Relaxed surfaces of MnGe (P4/mmm)

Miller indices refer to the conventional cell with roughly a = 2.8 Å, c = 3.8 Å. A slab's termination, or an adsorbate's site, needn't be the most stable one. Unless it was free, the lattice is the bulk crystal's, which may come from another functional.

A (112) slab (16 Ge and 16 Mn atoms, net moment 1.1 μB), relaxed in r2SCAN:
32
Lattice="5.4826 0 0 0 8.1581 0 0 0 25.182" pbc="T T F"
Ge 2.874 0 7.331
Mn 0.143 0 7.43
Ge 1.415 2.104 8.258
Ge 1.415 6.054 8.258
Mn 4.101 1.988 8.611
Mn 4.101 6.17 8.611
Mn 2.426 4.079 9.69
Ge 5.214 4.079 9.663
Mn 2.468 0 9.99
Ge 5.299 0 10.009
Mn 0.894 2.134 11.157
Mn 0.894 6.024 11.157
Ge 3.648 2.082 11.267
Ge 3.648 6.076 11.267
Ge 2.229 0 12.625
Mn 4.991 0 12.613
Ge 2.079 4.079 12.557
Mn 4.8 4.079 12.569
Ge 0.66 1.997 13.915
Ge 0.66 6.161 13.915
Mn 3.414 1.945 14.026
Mn 3.414 6.214 14.026
Mn 1.841 4.079 15.192
Ge 4.492 4.079 15.173
Mn 1.882 0 15.492
Ge 4.577 0 15.519
Mn 0.207 2.091 16.571
Mn 0.207 6.067 16.571
Ge 2.893 1.975 16.924
Ge 2.893 6.183 16.924
Mn 4.165 4.079 17.752
Ge 1.435 4.079 17.851
